Relaxed point defects in Tl3Al13S21 (Cm)

Each is one defect in a periodic cell, named by the atoms that it adds and removes. Nearby atoms may have rearranged, and its site needn't be the most stable one. Unless it was free, the lattice is the bulk crystal's, which may come from another functional.

Al in place of one S atom (Al27S41Tl6, charge +3), relaxed in r2SCAN:
74
Lattice="-2.2147 0 9.0484 -12.6884 -7.5086 -0.0101 12.6884 -7.5086 0.0101" pbc="T T T"
Tl -12.405 -7.504 0.257
S 9.183 -9.129 0.583
S 9.188 -5.892 0.594
Al 7.832 -7.526 1.948
Al -6.019 -11.196 2.044
Tl -4.022 -7.504 2.019
Al -6.022 -3.825 2.043
Al 0.408 -11.203 2.101
Al -9.063 -9.342 2.079
Al -9.06 -5.679 2.077
Al 0.393 -3.8 2.104
S -0.508 -13.147 2.571
Al -2.666 -12.696 2.607
S 6.052 -9.237 2.641
S -10.228 -7.51 2.57
S 6.069 -5.787 2.646
Al -2.681 -2.292 2.619
S -0.519 -1.85 2.573
S 2.573 -11.279 2.802
S -0.526 -9.326 2.82
Tl 2.316 -7.5 2.843
S -0.535 -5.681 2.822
S 2.557 -3.735 2.805
S -3.9 -10.765 2.854
S -7.01 -9.427 2.876
S -7.004 -5.603 2.869
S -3.899 -4.234 2.855
Al 8.566 -7.517 4.413
S -2.842 -13.227 4.941
Al 5.652 -9.325 4.889
Al 5.655 -5.696 4.889
Al -0.691 -9.434 5.004
Al -0.696 -5.58 5.006
S -2.837 -1.795 4.967
Al -3.985 -11.292 5.056
Al 2.602 -11.235 5.104
Tl -11.941 -7.511 5.135
Al 2.599 -3.783 5.106
Al -3.984 -3.725 5.061
S 3.544 -9.261 5.533
S 3.544 -5.757 5.53
Tl -6.683 -7.505 5.75
S -2.86 -9.474 5.824
S -9.307 -9.35 5.799
S 0.235 -7.506 5.813
S 6.718 -7.511 5.782
S -9.306 -5.669 5.797
S -2.864 -5.546 5.826
S 0.399 -11.229 5.864
S 0.397 -3.788 5.867
S -6.013 -11.471 6.008
S -6.016 -3.552 6.004
Al -9.272 -9.336 8.012
Al -9.272 -5.686 8.01
Al 0.415 -11.034 8.147
Al -2.973 -9.452 8.107
Al 0.156 -7.506 8.097
Tl 3.799 -7.503 8.121
Al -2.975 -5.564 8.11
Al 0.408 -3.978 8.151
Al -6.09 -11.476 8.357
Al -6.095 -3.547 8.352
S -8.202 -7.51 8.673
S -8.297 -11.265 8.807
S -1.763 -11.231 8.816
S -5.047 -9.575 8.798
S -11.415 -9.488 8.814
S -2.011 -7.508 8.84
S -11.414 -5.527 8.813
S -5.052 -5.449 8.793
S -8.3 -3.758 8.806
S -1.772 -3.78 8.819
S 1.294 -9.194 8.949
S 1.293 -5.816 8.951

Al in place of one S atom (Al27S41Tl6, charge +5), relaxed in r2SCAN:
74
Lattice="-2.2147 0 9.0484 -12.6884 -7.5086 -0.0101 12.6884 -7.5086 0.0101" pbc="T T T"
Tl 0.21 -14.643 0.2
Al -0.418 -5.774 0.398
Al -2.822 -13.185 2.036
Al -8.957 -9.208 1.96
Al -5.999 -4.067 2.01
Al -6.127 -11.376 2.055
Al 0.246 -11.274 2.092
Tl -4.245 -7.93 2.141
Al -9.075 -5.696 2.082
Al -2.763 -2.005 2.08
Al 0.493 -3.427 2.207
Tl 2.578 -8.119 2.485
S -10.248 -7.511 2.531
S 5.593 -5.786 2.598
S -0.697 -13.176 2.694
S -6.894 -9.405 2.734
S -0.298 -5.506 2.68
S -3.746 -4.05 2.716
S 2.643 -3.571 2.736
S -0.676 -1.675 2.667
S -3.954 -11.367 2.846
S 2.448 -11.341 2.798
S -0.575 -9.323 2.757
S 8.833 -7.639 2.823
S -6.98 -5.824 2.803
S 6.266 -9.598 3.082
Al -4.804 -3.079 4.466
Al 0.942 -5.881 4.734
Al 5.448 -5.751 4.777
Al -0.853 -9.536 4.913
Al 2.645 -3.488 5.028
Al -3.975 -11.619 5.119
Al 2.412 -11.243 5.112
Al 5.264 -9.435 5.107
Al 8.619 -7.495 5.129
Tl -12.042 -7.315 5.194
S 3.186 -5.664 5.444
S 3.173 -9.205 5.588
S 0.414 -3.818 5.646
S -3.008 -9.595 5.723
Tl -6.486 -7.769 5.711
S -3.166 -2.107 5.719
S -6.174 -11.467 5.781
S -9.184 -9.183 5.799
S 6.398 -7.563 5.839
S -0.218 -7.468 5.753
S -9.39 -5.645 5.754
S -2.878 -13.367 5.899
S 0.228 -11.288 5.86
S -6.404 -3.845 5.868
Al -3.511 -3.098 7.757
Al 0.639 -3.943 7.932
Al -3.053 -9.538 8.015
Al -9.131 -9.314 8.021
Al 0.305 -7.538 7.963
Al -9.332 -5.721 7.952
Al -6.033 -11.439 8.124
Al 0.348 -11.058 8.144
S -4.417 -5.242 8.071
Al -6.207 -3.802 8.129
S -5.147 -9.448 8.612
S -8.098 -7.437 8.625
S -11.328 -9.444 8.681
S -8.23 -11.294 8.774
S -1.828 -11.285 8.818
S 1.416 -9.248 8.821
S -1.836 -7.735 8.832
S -11.435 -5.526 8.814
S -8.303 -3.787 8.815
S -5.137 -1.905 8.807
Tl 4.315 -7.207 8.862
S 7.398 -5.858 8.906
S 1.297 -5.791 8.861
S -1.598 -3.729 8.854

Al in place of one S atom (Al27S41Tl6, charge -1), relaxed in r2SCAN:
74
Lattice="-2.2147 0 9.0484 -12.6884 -7.5086 -0.0101 12.6884 -7.5086 0.0101" pbc="T T T"
Tl 12.635 -7.503 0.167
Al -3.051 -13.115 1.965
Tl -4.018 -7.508 2.024
Al -3.064 -1.899 1.958
Al -6.012 -11.277 2.11
Al 0.213 -11.307 2.142
Al -9.113 -9.327 2.096
Al -9.109 -5.689 2.098
Al -6.016 -3.747 2.117
Al 0.203 -3.701 2.141
S -0.835 -13.184 2.618
S -10.26 -7.507 2.601
S -0.846 -1.822 2.615
Al 8.071 -7.503 2.686
S 5.956 -5.815 2.75
S 2.404 -11.373 2.842
S -3.847 -11.026 2.796
S -7.036 -9.451 2.817
S -0.534 -9.333 2.831
S 5.934 -9.217 2.75
S -0.538 -5.678 2.829
S -7.028 -5.584 2.815
S -3.847 -3.986 2.796
S 2.392 -3.636 2.84
Tl 2.544 -7.511 2.94
Al -3.827 -11.529 5.04
Al -0.704 -9.436 5.01
Al 5.61 -9.35 4.969
Tl -12.603 -7.506 4.97
Al 5.614 -5.671 4.969
Al -0.704 -5.578 5.008
Al -3.828 -3.484 5.042
Al 2.576 -11.247 5.142
Al 8.761 -7.508 5.075
Al 2.573 -3.768 5.139
S 3.5 -9.311 5.621
S 3.499 -5.706 5.606
S -6.007 -11.293 5.739
S -2.869 -9.515 5.744
S -2.866 -5.496 5.746
S -6.008 -3.725 5.741
S 0.262 -7.507 5.786
S -2.768 -13.252 5.874
S 0.371 -11.218 5.909
S -9.333 -9.349 5.861
Tl -6.686 -7.506 5.863
S -9.33 -5.668 5.863
S 0.371 -3.8 5.911
S -2.768 -1.761 5.874
S 6.526 -7.51 5.986
Al -2.961 -9.41 8.032
Al -2.964 -5.606 8.033
Al -5.973 -11.246 8.057
Al -9.283 -9.385 8.067
Al 0.314 -7.507 8.082
Al -9.282 -5.632 8.069
Al -5.976 -3.776 8.058
Al 0.35 -10.993 8.203
Al 0.348 -4.02 8.206
S -5.081 -9.274 8.57
S -5.085 -5.75 8.567
S -8.28 -7.51 8.732
S -1.91 -7.507 8.739
S -5.031 -13.065 8.756
S 1.249 -12.986 8.848
S -8.152 -11.233 8.833
Tl 5.223 -7.519 8.755
S -8.151 -3.788 8.839
S -5.029 -1.958 8.752
S 1.246 -2.025 8.845
S -1.834 -11.209 8.856
S -1.838 -3.805 8.855
S 1.36 -9.222 8.955
S 1.364 -5.791 8.954

Al in place of one S atom (Al27S41Tl6, charge -3), relaxed in r2SCAN:
74
Lattice="-2.2147 0 9.0484 -12.6884 -7.5086 -0.0101 12.6884 -7.5086 0.0101" pbc="T T T"
Tl 6.507 -7.484 0.011
Al -2.809 -13.088 2.011
Al 0.28 -3.791 2.033
Al -2.875 -1.879 1.96
Al -6.07 -11.18 2.093
Al -9.031 -9.334 2.119
Al -9.039 -5.688 2.128
Al -6.133 -3.7 2.059
Al 0.279 -11.307 2.153
Tl -3.345 -7.117 2.345
S -0.729 -1.877 2.549
S -10.215 -7.513 2.557
S -0.708 -13.196 2.679
S 5.586 -9.313 2.66
S 8.782 -7.469 2.723
S 5.675 -5.58 2.659
S -6.954 -9.322 2.844
S -0.308 -5.759 2.793
S -6.965 -5.597 2.828
S -3.977 -3.661 2.757
S 2.444 -11.378 2.87
S -3.871 -11.225 2.851
S -0.527 -9.365 2.855
Tl 2.449 -7.414 2.909
S 2.433 -3.616 2.85
Al 5.512 -9.339 4.878
Al 5.568 -5.585 4.868
Al -0.649 -9.436 5.046
Tl -12.023 -7.61 5.001
Al 8.768 -7.545 5.011
Al -0.995 -5.686 4.98
Al -3.841 -11.533 5.122
Al 2.578 -11.227 5.179
Al -3.812 -3.763 5.16
Al 2.499 -3.795 5.158
Al -3.374 -6.2 5.31
S 3.441 -9.262 5.661
S 6.573 -7.464 5.709
S 3.519 -5.688 5.676
S -2.839 -1.787 5.745
S -2.811 -13.318 5.815
S -6.002 -11.296 5.8
S -2.803 -9.616 5.809
S -9.346 -9.37 5.821
S 0.337 -7.558 5.791
S -9.347 -5.675 5.836
S -6.102 -3.583 5.797
S 0.372 -11.268 5.919
S 0.318 -3.888 5.86
Tl -6.139 -7.237 6.079
Al -3.047 -5.673 7.683
Al -9.272 -9.316 8.028
Al -9.265 -5.664 8.048
Al -5.982 -11.262 8.122
Al -2.912 -9.405 8.095
Al 0.204 -7.54 8.053
Al 0.331 -4.029 8.132
Al -6.045 -3.657 8.083
Al 0.368 -11.045 8.207
S -5.032 -9.334 8.639
Tl -2.498 -0.471 8.64
S -8.166 -11.182 8.822
S 7.331 -9.18 8.821
S -8.31 -7.495 8.81
S -5.052 -5.504 8.762
S -1.832 -3.847 8.774
S -8.253 -3.742 8.787
S -1.813 -11.258 8.875
S -1.927 -7.538 8.854
S 1.3 -5.828 8.929
S 7.439 -5.685 8.872
S -11.417 -5.505 8.86
S 1.285 -2.071 8.862
S 1.304 -9.235 8.953

Al in place of one S atom (Al27S41Tl6, charge +2, atomic moments summing to 0.4 μB), relaxed in r2SCAN:
74
Lattice="-2.2147 0 9.0484 -12.6884 -7.5086 -0.0101 12.6884 -7.5086 0.0101" pbc="T T T"
Tl -12.59 -7.502 0.305
S 9.398 -9.228 0.454
S 9.401 -5.794 0.467
Al 7.824 -7.531 1.631
Tl -4.022 -7.501 2.029
Al 0.42 -11.201 2.116
Al -6.043 -11.141 2.086
Al -9.074 -9.316 2.088
Al -9.071 -5.704 2.086
Al -6.046 -3.878 2.083
Al 0.406 -3.801 2.12
S -0.503 -13.121 2.648
Al -2.676 -12.677 2.561
S -10.274 -7.509 2.566
Al -2.696 -2.303 2.571
S -0.516 -1.875 2.646
S 6.012 -9.348 2.73
S 6.033 -5.675 2.737
S 2.583 -11.294 2.809
S -3.893 -10.725 2.829
S -0.488 -9.312 2.835
S -0.495 -5.695 2.835
S -3.893 -4.272 2.828
S 2.57 -3.719 2.811
S -7.013 -9.332 2.861
Tl 2.423 -7.499 2.915
S -7.006 -5.696 2.851
Al 8.373 -7.52 4.173
S -2.97 -13.279 4.839
Al 5.607 -9.373 4.934
Al 5.61 -5.65 4.937
S -2.964 -1.744 4.872
Al -4.004 -11.3 5.02
Al -0.674 -9.437 5.016
Al -0.678 -5.577 5.016
Al -4.003 -3.719 5.024
Al 2.594 -11.255 5.112
Al 2.59 -3.763 5.114
Tl -11.973 -7.511 5.154
S 3.505 -9.299 5.591
S 3.505 -5.719 5.588
S 6.675 -7.513 5.738
S -2.842 -9.502 5.82
S -9.318 -9.334 5.815
Tl -6.658 -7.504 5.806
S 0.255 -7.506 5.823
S -9.318 -5.687 5.812
S -2.844 -5.518 5.821
S 0.389 -11.244 5.88
S 0.386 -3.773 5.885
S -6.014 -11.426 6.019
S -6.019 -3.601 6.013
Al -9.265 -9.343 8.03
Al -9.266 -5.678 8.027
Al -2.957 -9.435 8.105
Al 0.208 -7.506 8.108
Al -2.958 -5.582 8.106
Al 0.408 -11.035 8.164
Tl 3.874 -7.508 8.232
Al 0.403 -3.978 8.169
Al -6.032 -11.401 8.359
Al -6.038 -3.623 8.352
S -8.203 -7.51 8.683
S -5.048 -5.567 8.747
S -8.252 -11.24 8.839
S -1.776 -11.232 8.833
S -11.414 -9.489 8.822
S -5.043 -9.457 8.755
S -1.966 -7.508 8.831
S -11.413 -5.525 8.82
S -8.255 -3.782 8.836
S -1.785 -3.78 8.835
S 1.302 -9.21 8.979
S 1.302 -5.801 8.982

Al in place of one S atom (Al27S41Tl6, charge +4, atomic moments summing to 0.4 μB), loosely relaxed in r2SCAN:
74
Lattice="-2.2147 0 9.0484 -12.6884 -7.5086 -0.0101 12.6884 -7.5086 0.0101" pbc="T T T"
Tl -12.319 -7.506 0.268
S 9.178 -9.109 0.608
S 9.179 -5.909 0.613
Al 7.687 -7.511 1.713
Al -5.988 -11.177 2.039
Tl -4.008 -7.507 2.03
Al -5.988 -3.841 2.038
Al 0.441 -11.177 2.099
Al -9.049 -9.348 2.091
Al -9.049 -5.671 2.09
Al 0.439 -3.836 2.1
Al -2.617 -12.604 2.55
Al -2.617 -2.409 2.547
S -0.486 -13.117 2.57
S -10.206 -7.509 2.59
S -0.486 -1.894 2.571
S 6.164 -9.214 2.698
S 6.169 -5.804 2.702
S 2.598 -11.261 2.813
S -3.877 -10.707 2.834
S -0.524 -9.317 2.821
Tl 2.252 -7.506 2.839
S -0.526 -5.696 2.821
S -3.875 -4.309 2.831
S 2.595 -3.757 2.814
S -7.001 -9.447 2.904
S -6.998 -5.575 2.9
Al 8.387 -7.506 4.459
S -2.939 -13.27 4.806
S -2.942 -1.744 4.802
Al 5.612 -9.33 4.937
Al 5.611 -5.688 4.939
Al -4.002 -11.276 5.024
Al -0.688 -9.435 5.005
Al -0.689 -5.579 5.005
Al -4.002 -3.739 5.021
Al 2.589 -11.243 5.114
Al 2.586 -3.774 5.115
Tl -11.908 -7.509 5.156
S 3.51 -9.25 5.557
S 3.507 -5.768 5.557
S -2.86 -9.491 5.822
S -9.295 -9.353 5.808
Tl -6.671 -7.506 5.77
S 0.228 -7.506 5.822
S -9.294 -5.667 5.805
S -2.859 -5.521 5.823
S 0.391 -11.24 5.864
S 6.641 -7.509 5.871
S 0.389 -3.775 5.866
S -6.018 -11.472 6.008
S -6.017 -3.545 6.006
Al -9.271 -9.327 8.02
Al -9.272 -5.691 8.017
Al 0.432 -11.036 8.145
Al -2.965 -9.463 8.105
Al 0.147 -7.507 8.105
Tl 3.722 -7.503 8.146
Al -2.966 -5.553 8.105
Al 0.429 -3.977 8.148
Al -6.107 -3.551 8.349
Al -6.106 -11.469 8.351
S -8.196 -7.508 8.69
S -8.307 -11.277 8.811
S -1.74 -11.224 8.82
S -5.034 -9.603 8.817
S -11.408 -9.487 8.827
S -2.021 -7.508 8.835
S -11.407 -5.527 8.826
S -5.037 -5.419 8.812
S -1.744 -3.789 8.82
S -8.307 -3.742 8.81
S 1.303 -9.189 8.956
S 1.304 -5.823 8.957

Al in place of one S atom (Al27S41Tl6, charge -2, atomic moments summing to 0.4 μB), relaxed in r2SCAN:
74
Lattice="-2.2147 0 9.0484 -12.6884 -7.5086 -0.0101 12.6884 -7.5086 0.0101" pbc="T T T"
Tl 6.54 -7.48 0.013
Al -2.817 -13.112 2.023
Al -2.881 -1.915 2.043
Al 0.271 -11.309 2.131
Al -6.081 -11.199 2.091
Al -9.031 -9.33 2.106
Al -9.071 -5.696 2.131
Al -6.13 -3.76 2.127
Al 0.298 -3.773 2.056
Tl -3.167 -7.186 2.156
S -10.244 -7.527 2.549
S -0.736 -1.894 2.616
S -0.705 -13.202 2.665
S 5.626 -9.34 2.679
S 5.683 -5.612 2.664
S -3.88 -11.244 2.842
S -0.513 -9.355 2.831
S -6.955 -9.327 2.826
S 8.784 -7.494 2.769
S -0.306 -5.763 2.783
S -6.998 -5.652 2.848
S 2.458 -3.64 2.826
S 2.437 -11.37 2.858
Tl 2.559 -7.398 2.908
S -3.958 -3.732 2.863
Al 5.49 -9.322 4.888
Al 5.567 -5.597 4.874
Al -0.65 -9.45 5.02
Tl -11.994 -7.58 5.032
Al -0.863 -5.738 5.004
Al -3.85 -11.543 5.109
Al 8.755 -7.544 5.052
Al 2.522 -3.793 5.136
Al 2.567 -11.226 5.164
Al -3.341 -6.18 5.173
Al -3.96 -3.706 5.265
S 3.427 -9.266 5.679
S 6.56 -7.473 5.748
S 3.512 -5.694 5.676
S -2.809 -13.316 5.837
S -6.007 -11.31 5.805
S -2.817 -9.593 5.765
S -9.353 -9.365 5.819
S 0.385 -7.583 5.771
S -2.881 -1.811 5.813
S 0.363 -11.272 5.912
S -9.358 -5.666 5.855
S 0.335 -3.881 5.856
S -6.188 -3.599 5.851
Tl -6.299 -7.258 6.008
Al -2.987 -5.454 7.596
Al -2.93 -9.383 8.048
Al -9.257 -9.314 8.028
Al 0.213 -7.524 8.041
Al -5.987 -11.291 8.126
Al -9.288 -5.685 8.07
Al 0.362 -4.002 8.133
Al -6.076 -3.651 8.138
Al 0.349 -11.031 8.202
S -5.045 -9.343 8.609
S -5.007 -5.519 8.634
S -1.981 -7.432 8.672
S -8.174 -11.189 8.818
S -11.394 -9.548 8.832
S -8.258 -7.497 8.779
S -1.802 -3.767 8.785
Tl -2.505 -0.375 8.761
S -1.837 -11.225 8.852
S 7.326 -9.209 8.901
S 1.307 -5.817 8.918
S 7.422 -5.718 8.884
S -11.441 -5.498 8.859
S -8.252 -3.792 8.853
S 1.278 -9.219 8.968

Al in place of one S atom (Al27S41Tl6, charge -4, atomic moments summing to 0.2 μB), loosely relaxed in r2SCAN:
74
Lattice="-2.2147 0 9.0484 -12.6884 -7.5086 -0.0101 12.6884 -7.5086 0.0101" pbc="T T T"
Tl 6.433 -7.522 0.01
Al -2.819 -13.101 2.013
Al -2.881 -1.874 1.976
Al 0.268 -11.312 2.143
Al -6.087 -11.189 2.09
Al -9.036 -9.33 2.063
Al -9.051 -5.67 2.11
Al 0.281 -3.754 2.08
Al -6.11 -3.727 2.055
Tl -3.14 -7.016 2.267
S -10.216 -7.505 2.528
S 5.606 -9.336 2.643
S -0.753 -1.848 2.609
S -0.724 -13.191 2.696
S 8.765 -7.472 2.738
S 5.674 -5.598 2.662
S -0.546 -9.376 2.843
S -6.975 -9.337 2.834
Tl 2.354 -7.3 2.849
S -6.99 -5.591 2.831
S -3.954 -3.677 2.754
S 2.43 -11.367 2.866
S -3.891 -11.248 2.857
S -0.314 -5.69 2.918
S 2.449 -3.599 2.851
Al 5.515 -9.364 4.86
Al 5.546 -5.601 4.869
Al -0.655 -9.426 5.038
Tl -12 -7.689 5.006
Al 8.754 -7.573 5.024
Al -3.848 -11.56 5.125
Al 2.569 -11.231 5.174
Al -3.435 -6.318 5.194
Al -1.039 -5.66 5.227
Al -3.789 -3.844 5.161
Al 2.511 -3.75 5.155
S 3.456 -9.281 5.666
S 6.555 -7.482 5.706
S 3.5 -5.665 5.685
S -2.861 -1.825 5.75
S -2.827 -13.347 5.828
S -6.009 -11.329 5.807
S -2.807 -9.646 5.813
S -9.295 -9.347 5.831
S 0.357 -7.569 5.77
S -9.359 -5.678 5.833
S 0.338 -3.77 5.838
S -6.087 -3.588 5.797
S 0.363 -11.264 5.911
Tl -6.092 -7.178 6.221
Al -2.822 -5.671 7.517
Al -9.3 -9.308 8.038
Al 0.143 -7.443 8.016
Al -9.265 -5.678 8.042
Al -5.996 -11.283 8.129
Al -2.925 -9.411 8.097
Al 0.232 -4.11 8.076
Al -5.983 -3.659 8.08
Al 0.357 -11 8.199
S -5.044 -9.366 8.656
S -4.905 -5.47 8.662
Tl -2.439 -0.599 8.652
S -8.178 -11.176 8.822
S 7.341 -9.166 8.835
S -8.2 -3.79 8.784
S -1.853 -3.731 8.839
S 1.267 -2.115 8.83
S 1.274 -12.965 8.858
S -1.821 -11.271 8.867
S 1.268 -9.173 8.919
S -8.36 -7.499 8.865
S -1.964 -7.544 8.863
S 1.319 -5.815 8.95
S 7.426 -5.703 8.878

Al in place of one Tl atom (Al27S42Tl5, charge +2), relaxed in r2SCAN:
74
Lattice="-2.2147 0 9.0484 -12.6884 -7.5086 -0.0101 12.6884 -7.5086 0.0101" pbc="T T T"
Tl -12.602 -7.509 0.062
Tl 7.051 -7.513 0.288
Al -2.773 -13.094 2.015
Tl -4.229 -7.507 1.995
Al -2.772 -1.925 2.016
Al -6.102 -11.277 2.084
Al 0.306 -11.242 2.107
Al -9.044 -9.34 2.1
Al -9.045 -5.677 2.1
Al 0.307 -3.773 2.106
Al -6.1 -3.743 2.084
S -10.223 -7.509 2.52
S -0.633 -13.177 2.603
S 5.59 -9.361 2.63
S 5.59 -5.659 2.631
S -0.631 -1.837 2.601
S -0.616 -9.34 2.745
S -0.614 -5.675 2.744
S -3.904 -11.264 2.82
S 2.498 -11.288 2.795
S -6.943 -9.353 2.774
S 8.888 -7.51 2.791
S -6.943 -5.667 2.772
S -3.901 -3.758 2.819
S 2.497 -3.728 2.796
Al 5.643 -9.297 4.817
Al 5.642 -5.721 4.817
Al -0.805 -9.528 4.884
Al -0.803 -5.488 4.883
Tl -12.143 -7.513 4.994
Al -3.905 -11.534 5.084
Al 2.501 -11.227 5.072
Al 8.872 -7.508 5.093
Al 2.501 -3.791 5.072
Al -3.903 -3.483 5.083
S -2.933 -9.505 5.716
S 3.5 -9.256 5.703
S 3.499 -5.764 5.704
S -2.93 -5.51 5.716
S -2.764 -13.234 5.844
S -6.08 -11.375 5.772
S 0.318 -11.269 5.791
S -9.306 -9.429 5.786
S 0.072 -7.508 5.816
S 6.642 -7.509 5.783
S -9.307 -5.59 5.787
S 0.32 -3.75 5.793
S -6.078 -3.641 5.772
S -2.766 -1.783 5.845
Tl -6.583 -7.499 5.874
Al 2.304 -7.511 6.633
Al -3.038 -9.461 8.007
Al -9.265 -9.405 8.004
Al -9.266 -5.613 8.005
Al -3.038 -5.557 8.006
Al -6.041 -11.37 8.104
Al 0.413 -11.014 8.057
Al 0.412 -4.001 8.06
Al -6.041 -3.65 8.103
Al -0.045 -7.505 8.199
S 1.478 -9.075 8.522
S 1.479 -5.937 8.527
S -5.131 -9.405 8.598
S -8.263 -7.509 8.602
S -5.134 -5.618 8.59
S 1.285 -12.946 8.825
S -8.219 -11.278 8.808
S -1.725 -11.13 8.816
S -2.142 -7.508 8.847
S -1.729 -3.884 8.814
S -8.218 -3.742 8.809
S 1.283 -2.067 8.824
S 7.459 -9.263 8.876
S 7.458 -5.758 8.875

Al in place of one Tl atom (Al27S42Tl5, charge +1, atomic moments summing to 0.5 μB), loosely relaxed in r2SCAN:
74
Lattice="-2.2147 0 9.0484 -12.6884 -7.5086 -0.0101 12.6884 -7.5086 0.0101" pbc="T T T"
Tl -12.644 -7.507 0.082
Tl 6.926 -7.502 0.174
Al -2.815 -13.109 1.996
Tl -4.191 -7.508 1.986
Al -2.817 -1.908 1.995
Al -6.1 -11.262 2.073
Al 0.274 -11.25 2.106
Al -9.055 -9.327 2.073
Al -9.056 -5.69 2.074
Al -6.099 -3.757 2.072
Al 0.276 -3.766 2.105
S -10.244 -7.509 2.52
S -0.676 -13.184 2.598
S 5.622 -9.368 2.613
S 5.621 -5.65 2.613
S -0.677 -1.831 2.595
S 2.47 -11.323 2.769
S -3.898 -11.247 2.806
S -6.954 -9.34 2.761
S -0.613 -9.338 2.762
S 8.847 -7.509 2.788
S -6.954 -5.678 2.761
S -0.61 -5.678 2.762
S -3.897 -3.772 2.806
S 2.47 -3.692 2.767
Al 5.633 -9.34 4.799
Al 5.632 -5.679 4.799
Al -0.728 -9.472 4.918
Al -0.725 -5.546 4.918
Tl -12.168 -7.514 5.005
Al 2.521 -3.746 5.049
Al -3.869 -11.508 5.075
Al 2.52 -11.274 5.051
Al 8.846 -7.509 5.077
Al -3.868 -3.511 5.076
S -2.881 -9.496 5.728
S 3.529 -9.353 5.66
S 6.613 -7.509 5.743
S 3.525 -5.671 5.654
S -2.879 -5.522 5.725
S -2.775 -13.24 5.831
S -6.042 -11.355 5.765
S 0.338 -11.257 5.814
S -9.33 -9.364 5.785
S 0.22 -7.509 5.842
S -9.333 -5.658 5.787
S 0.341 -3.762 5.813
S -6.041 -3.663 5.763
S -2.777 -1.778 5.832
Tl -6.587 -7.499 5.868
Al 2.615 -7.512 6.863
Al -9.277 -9.384 8.001
Al -3.03 -9.444 8.014
Al -9.278 -5.635 8.003
Al -3.03 -5.573 8.011
Al -6.028 -11.345 8.093
Al 0.361 -11.042 8.099
Al 0.361 -3.975 8.098
Al -6.029 -3.672 8.091
Al 0.022 -7.506 8.188
S -5.131 -9.376 8.593
S -8.253 -7.51 8.624
S -5.132 -5.644 8.586
S 1.387 -9.167 8.676
S 1.387 -5.846 8.682
S 1.261 -12.994 8.807
S -8.21 -11.248 8.795
S -1.801 -11.183 8.812
S -2.101 -7.508 8.831
S -8.209 -3.773 8.794
S -1.802 -3.834 8.811
S 1.26 -2.021 8.805
S 7.436 -9.269 8.853
S 7.439 -5.748 8.853

Tl in place of one S atom (Al26S41Tl7, charge +1), relaxed in r2SCAN:
74
Lattice="-2.2147 0 9.0484 -12.6884 -7.5086 -0.0101 12.6884 -7.5086 0.0101" pbc="T T T"
Tl -0.07 -14.954 0.004
S 0.391 -11.073 0.016
Al -2.817 -13.142 2.011
Al -2.822 -1.914 2.026
Al -6.08 -11.284 2.057
Al -9.123 -9.332 2.073
Tl -1.97 -8.276 2.097
Al -6.097 -3.696 2.139
Al 0.306 -3.727 2.07
Al -9.188 -5.658 2.164
Tl -5.048 -7.369 2.33
Al 0.204 -11.123 2.473
S -10.275 -7.523 2.61
S -0.684 -1.84 2.627
S -0.697 -13.147 2.668
S 5.677 -9.313 2.74
Tl 2.969 -7.332 2.721
S 5.743 -5.699 2.663
S -3.87 -11.24 2.795
S -7.04 -9.435 2.843
S 8.823 -7.52 2.787
S -0.48 -5.682 2.768
S 2.473 -3.699 2.803
S -7.105 -5.526 2.946
S -3.897 -3.783 2.852
S 2.438 -11.283 2.961
Al -0.557 -9.68 4.744
Al 5.623 -5.664 4.882
Al 5.608 -9.394 4.956
Al -0.662 -5.647 4.954
Al -3.827 -11.543 5.077
Tl -12.259 -7.504 5.067
Al 8.842 -7.53 5.085
Al 2.614 -3.823 5.117
Al -3.822 -3.522 5.125
Al 2.634 -11.226 5.271
S -2.744 -9.582 5.597
S 0.262 -7.64 5.603
S 3.554 -5.74 5.655
S -2.842 -5.542 5.7
S -2.746 -13.274 5.845
S -5.986 -11.335 5.769
S -9.329 -9.367 5.81
S 3.582 -9.321 5.825
S 6.649 -7.514 5.789
S 0.392 -3.844 5.833
S -5.976 -3.721 5.846
S -2.734 -1.773 5.844
S -9.318 -5.705 5.891
S 0.423 -11.295 6.011
Tl -6.644 -7.437 5.987
Al -2.876 -9.449 7.882
Al 0.332 -7.564 7.909
Al -9.302 -9.411 8.011
Al -2.948 -5.612 7.985
Al -5.966 -11.355 8.081
Al -9.325 -5.643 8.091
Al 0.367 -4.024 8.122
Al -5.969 -3.756 8.168
Al 0.342 -10.991 8.292
S -5.006 -9.358 8.45
S -1.891 -7.534 8.638
S -8.306 -7.532 8.703
S -5.029 -5.716 8.662
S -8.152 -11.223 8.805
Tl 4.534 -7.604 8.783
S 1.368 -5.837 8.803
S -1.81 -3.809 8.792
S 1.248 -2.034 8.819
S 1.228 -12.993 8.926
S 7.43 -9.311 8.887
S 1.389 -9.194 8.928
S 7.456 -5.761 8.868
S -8.165 -3.847 8.89
